Relaxed surfaces of SbLi3Cl2O6H6 (P63mc)

Miller indices refer to the conventional cell with roughly a = 6.3 Å, c = 10.8 Å. A slab's termination, or an adsorbate's site, needn't be the most stable one. Unless it was free, the lattice is the bulk crystal's, which may come from another functional.

A (0001) slab (4 Cl, 12 H, 6 Li, 12 O and 2 Sb atoms), relaxed in r2SCAN+rVV10 with the first 14 atoms held:
36
Lattice="6.294 0 0 -3.147 5.4507 0 0 0 23.5306" pbc="T T F"
O 0 1.875 10.063
O -1.524 4.513 10.063
O 1.524 4.513 10.063
Cl 3.147 1.817 10.778
H 0 1.738 11.025
H -1.642 4.582 11.025
H 1.642 4.582 11.025
H 3.147 0.362 12.506
H 1.887 2.544 12.506
H 4.407 2.544 12.506
Cl 0 0 12.611
O 3.147 0.128 13.452
O 1.685 2.661 13.452
O 4.609 2.661 13.452
H 1.424 2.811 7.2
H -1.743 3.309 7.349
Cl -2.896 5.307 7.259
H -0.597 5.307 7.353
O -1.376 2.734 8.043
O 0.091 5.274 8.041
O 1.519 2.757 8.157
Li 4.795 0.865 8.799
Li 1.544 0.919 9.133
Sb 0.011 3.628 9.143
Li 3.125 3.654 9.132
Li 0.006 1.832 14.348
Li -1.564 4.529 14.345
Li 1.556 4.542 14.345
Sb 3.147 1.817 14.521
O 1.672 0.952 15.513
O 4.634 0.971 15.511
O 3.137 3.524 15.517
Cl 0.002 3.635 16.085
H 1.998 0.384 16.23
H 4.958 1.532 16.234
H 2.475 3.526 16.227

A (11-20) slab (16 Cl, 48 H, 24 Li, 48 O and 8 Sb atoms), relaxed in r2SCAN+rVV10:
144
Lattice="10.732 0 0 0 10.9015 0 0 0 27.0049" pbc="T T F"
O 4.472 3.045 7.231
O 9.838 7.856 7.231
Li 5.148 1.292 7.322
Li 10.514 9.61 7.322
H 3.511 3.134 7.383
H 8.877 7.768 7.383
O 6.957 4.483 7.693
H 1.483 5.448 7.664
H 6.849 5.453 7.664
O 1.591 6.419 7.693
Cl 9.191 0.268 8.269
H 8.994 5.382 8.267
H 3.628 5.52 8.267
Cl 3.825 10.633 8.269
Cl 1.634 3.353 8.455
Cl 7 7.548 8.455
H 7.323 1.918 8.58
H 1.957 8.984 8.58
O 6.365 1.971 8.707
O 0.999 8.93 8.707
Sb 5.485 3.799 8.76
O 9.79 5.442 8.811
O 4.424 5.46 8.811
Sb 0.119 7.103 8.76
Li 10.68 1.873 8.955
Li 5.314 9.028 8.955
H 3.42 2.962 9.856
H 8.786 7.939 9.856
O 4.348 2.809 10.113
O 9.714 8.093 10.113
Li 5.375 0.966 10.257
H 1.953 1.116 10.309
H 7.319 9.785 10.309
Li 0.009 9.935 10.257
O 1.016 0.933 10.446
Li 10.541 4.526 10.382
O 6.224 4.599 10.434
O 0.858 6.302 10.434
Li 5.175 6.376 10.382
O 6.381 9.969 10.446
O 9.704 2.651 10.486
H 7.183 4.738 10.503
H 1.817 6.164 10.503
O 4.338 8.25 10.486
H 8.751 2.549 10.664
H 3.385 8.352 10.664
O 9.703 0.108 11.827
O 4.337 10.794 11.827
H 8.757 0.34 11.856
Cl 7.018 1.845 11.932
O 0.957 3.54 11.894
Li 5.199 3.687 11.893
Li 10.565 7.214 11.893
O 6.323 7.361 11.894
Cl 1.652 9.056 11.932
H 3.391 10.562 11.856
Sb 0.032 1.796 11.951
H 1.914 3.682 11.977
Cl 8.828 5.442 12.007
Cl 3.462 5.46 12.007
H 7.28 7.22 11.977
Sb 5.398 9.106 11.951
H 8.744 2.57 13.166
H 3.378 8.332 13.166
O 9.689 2.648 13.395
H 7.23 4.636 13.398
H 1.864 6.265 13.398
O 4.323 8.253 13.395
O 0.903 0.897 13.468
Li 5.231 0.919 13.507
Li 10.597 4.532 13.498
O 6.269 4.554 13.537
O 0.903 6.348 13.537
Li 5.231 6.37 13.498
O 6.269 10.005 13.468
Li 10.597 9.982 13.507
H 1.864 0.815 13.607
O 4.323 2.803 13.609
O 9.689 8.099 13.609
H 7.23 10.087 13.607
H 3.378 2.881 13.839
H 8.744 8.021 13.839
Cl 3.462 0.009 14.998
H 7.28 1.769 15.028
H 1.914 9.133 15.028
Cl 8.828 10.892 14.998
Li 10.565 1.764 15.112
O 6.323 1.91 15.111
Cl 1.652 3.606 15.073
Sb 5.398 3.655 15.054
H 3.391 5.111 15.149
H 8.757 5.791 15.149
Sb 0.032 7.246 15.054
Cl 7.018 7.296 15.073
O 0.957 8.991 15.111
Li 5.199 9.138 15.112
O 4.337 5.343 15.178
O 9.703 5.558 15.178
H 3.385 2.901 16.341
H 8.751 8 16.341
H 1.817 0.713 16.502
O 4.338 2.8 16.519
O 9.704 8.102 16.519
H 7.183 10.188 16.502
O 0.858 0.852 16.571
Li 5.175 0.925 16.623
O 6.381 4.518 16.559
O 1.016 6.383 16.559
O 6.224 10.05 16.571
Li 10.541 9.976 16.623
H 7.319 4.334 16.696
Li 0.009 4.485 16.748
Li 5.375 6.417 16.748
H 1.953 6.567 16.696
O 9.714 2.642 16.892
O 4.348 8.26 16.892
H 8.786 2.489 17.149
H 3.42 8.413 17.149
Li 5.314 3.577 18.05
Li 10.68 7.324 18.05
O 4.424 0.009 18.194
Sb 0.119 1.652 18.245
Sb 5.485 9.25 18.245
O 9.79 10.893 18.194
O 0.999 3.48 18.298
O 6.365 7.422 18.298
H 1.957 3.533 18.425
H 7.323 7.369 18.425
Cl 7 2.098 18.55
Cl 1.634 8.804 18.55
H 3.628 0.069 18.738
Cl 3.825 5.183 18.735
Cl 9.191 5.719 18.735
H 8.994 10.832 18.738
H 6.849 0.002 19.341
O 1.591 0.968 19.312
O 6.957 9.934 19.312
H 1.483 10.899 19.341
H 8.877 2.317 19.622
H 3.511 8.584 19.622
Li 10.514 4.159 19.683
Li 5.148 6.742 19.683
O 9.838 2.406 19.774
O 4.472 8.496 19.774

A (10-11) slab (12 Cl, 36 H, 18 Li, 36 O and 6 Sb atoms), relaxed in r2SCAN+rVV10 with the first 51 atoms held:
108
Lattice="6.294 0 0 3.147 12.0369 0 0 0 29.6695" pbc="T T F"
O 3.147 8.844 11.625
Cl 3.147 5.482 12.02
Li 4.703 7.451 12.012
Li 7.885 7.451 12.012
Cl 6.294 9.455 12
H 5.034 11.325 12.134
H 7.554 11.325 12.134
H 3.147 9.639 12.182
H 6.294 5.225 12.295
O 1.685 0.185 12.458
O 4.609 0.185 12.458
O 3.147 2.362 12.537
O 6.294 6.174 12.515
Cl 6.294 3.025 12.81
H 3.147 3.281 12.851
Li 6.294 0.605 13.641
Sb 3.147 0.756 13.695
O 4.77 7.57 14.132
O 7.817 7.57 14.132
H 6.294 10.337 14.079
H 1.26 4.236 14.241
H 5.034 4.236 14.241
Li 3.147 6.23 14.415
Cl 3.147 10.266 14.45
Sb 6.294 6.363 14.505
H 4.652 8.459 14.506
H 7.936 8.459 14.506
O 6.294 11.075 14.716
O 1.462 5.027 14.773
O 4.832 5.027 14.773
O 1.623 1.167 14.89
O 4.671 1.167 14.89
H 1.505 1.993 15.387
H 4.789 1.993 15.387
Li 4.703 11.421 16.044
Li 7.885 11.421 16.044
O 6.294 6.375 16.484
Cl 6.294 3.014 16.88
Li 1.556 4.982 16.872
Li 4.738 4.982 16.872
Cl 3.147 6.987 16.86
H 6.294 7.171 17.042
H 4.407 8.857 16.993
H 8.181 8.857 16.993
H 3.147 2.756 17.155
O 4.609 9.753 17.318
O 7.979 9.753 17.318
O 3.147 3.706 17.375
O 3.147 11.93 17.397
Cl 3.147 0.557 17.67
H 6.294 0.812 17.711
Cl 6.25 0.079 6.995
H 5.079 2.364 6.981
Cl 6.52 9.324 6.987
H 1.199 2.171 7.134
H 8.532 8.69 7.329
Li 4.361 10.137 7.262
O 1.396 3.007 7.586
O 4.833 3.065 7.6
H 6.254 5.537 7.582
O 3.143 8.631 7.701
Li 7.467 11.297 8.048
O 6.315 5.394 8.536
Li 3.12 3.051 8.695
Sb 6.279 3.439 8.903
H 6.294 0.94 9.112
H 4.641 6.759 9.295
H 7.774 6.825 9.321
O 4.626 10.084 9.322
Li 6.173 8.763 9.397
Cl 3.074 0.751 9.458
Sb 3.114 8.842 9.648
O 8.13 10.343 9.6
H 4.623 10.987 9.674
O 6.265 1.635 9.794
O 4.614 7.54 9.867
O 7.845 7.61 9.89
O 1.568 3.673 10.091
O 4.694 3.675 10.086
H 7.573 10.358 10.398
H 1.709 4.474 10.621
H 4.565 4.464 10.636
Li 1.568 1.902 11.14
Li 4.683 1.861 11.104
Sb 3.147 10.335 18.538
Li 6.344 10.345 18.619
H 3.29 7.858 18.8
O 1.536 5.071 18.893
O 4.7 5.099 18.917
H 1.964 1.808 19.062
Li 6.294 3.594 19.187
Sb 3.125 3.942 19.375
H 4.826 5.901 19.442
H 7.67 5.879 19.397
O 3.199 8.554 19.484
H 4.349 1.762 19.684
O 1.744 2.544 19.664
O 4.597 2.686 19.828
O 4.662 10.773 19.784
O 8.059 10.978 19.764
Cl 6.277 7.811 19.881
H 4.599 11.639 20.204
H 8.301 10.729 20.683
Li 8.252 8.177 20.933
Li 4.574 9.109 20.891
O 2.973 4.766 21.138
H 3.564 4.345 21.773
Cl 2.887 9.572 22.396

A (10-10) slab (8 Cl, 24 H, 12 Li, 24 O and 4 Sb atoms), relaxed in r2SCAN+rVV10:
72
Lattice="6.294 0 0 0 10.732 0 0 0 25.1815" pbc="T T F"
Cl 0 4.114 6.847
H 3.147 9.417 6.985
O 3.147 10.382 7.039
H 1.669 1.924 7.593
H 4.625 1.924 7.593
Li 1.401 5.391 8.147
Li 4.893 5.391 8.147
Cl 3.147 6.977 8.332
O 1.673 1.575 8.496
O 4.621 1.575 8.496
Sb 3.147 0.289 8.874
Li 0 0.409 9.001
O 0 6.348 9.223
H 1.878 8.884 9.234
H 4.416 8.884 9.234
H 0 7.291 9.418
O 1.656 9.798 9.475
O 4.638 9.798 9.475
H 1.293 3.256 9.585
H 5.001 3.256 9.585
O 1.457 4.185 9.837
O 4.837 4.185 9.837
O 3.147 0.789 10.796
Li 3.147 4.911 10.829
Sb 0 5.131 10.825
H 3.147 1.733 11.028
Cl 0 1.458 11.087
O 1.598 6.019 11.592
O 4.696 6.019 11.592
Li 1.619 10.43 11.624
Li 4.675 10.43 11.624
H 1.671 6.976 11.739
H 4.623 6.976 11.739
H 0 3.145 12.259
Cl 3.147 8.657 12.418
O 0 4.095 12.506
O 0 9.461 12.676
Cl 3.147 3.291 12.763
H 0 8.511 12.922
H 1.671 1.61 13.443
H 4.623 1.61 13.443
O 1.598 0.653 13.59
O 4.696 0.653 13.59
Li 1.619 5.064 13.557
Li 4.675 5.064 13.557
Cl 0 6.824 14.094
H 3.147 7.099 14.153
O 3.147 6.155 14.386
Li 3.147 10.277 14.352
Sb 0 10.497 14.356
O 1.457 9.551 15.344
O 4.837 9.551 15.344
H 1.293 8.622 15.596
H 5.001 8.622 15.596
O 1.656 4.432 15.707
O 4.638 4.432 15.707
H 0 1.925 15.764
H 1.878 3.518 15.947
H 4.416 3.518 15.947
O 0 0.982 15.958
Li 0 5.775 16.181
Sb 3.147 5.655 16.307
O 1.673 6.941 16.686
O 4.621 6.941 16.686
Cl 3.147 1.611 16.85
Li 1.401 0.025 17.034
Li 4.893 0.025 17.034
H 1.669 7.29 17.589
H 4.625 7.29 17.589
O 3.147 5.016 18.142
H 3.147 4.051 18.197
Cl 0 9.48 18.335
